Relaxed crystal structures

KLaO2 (R-3m), relaxed in r2SCAN+U:
{"group": "R-3m", "cell": {"a": 3.717, "c": 18.653}, "sites": [["K", "3a", 0, 0, 0], ["La", "3b", 0, 0, 0.5], ["O", "6c", 0, 0, 0.2311]]}

KLa2FeO4 (P-6m2), relaxed in r2SCAN+U:
{"group": "P-6m2", "cell": {"a": 3.781, "c": 12.014}, "sites": [["K", "1a", 0, 0, 0], ["La", "2h", "1/3", "2/3", 0.2588], ["Fe", "1b", 0, 0, 0.5], ["O", "2g", 0, 0, 0.3467], ["O", "2i", "2/3", "1/3", 0.1606]]}
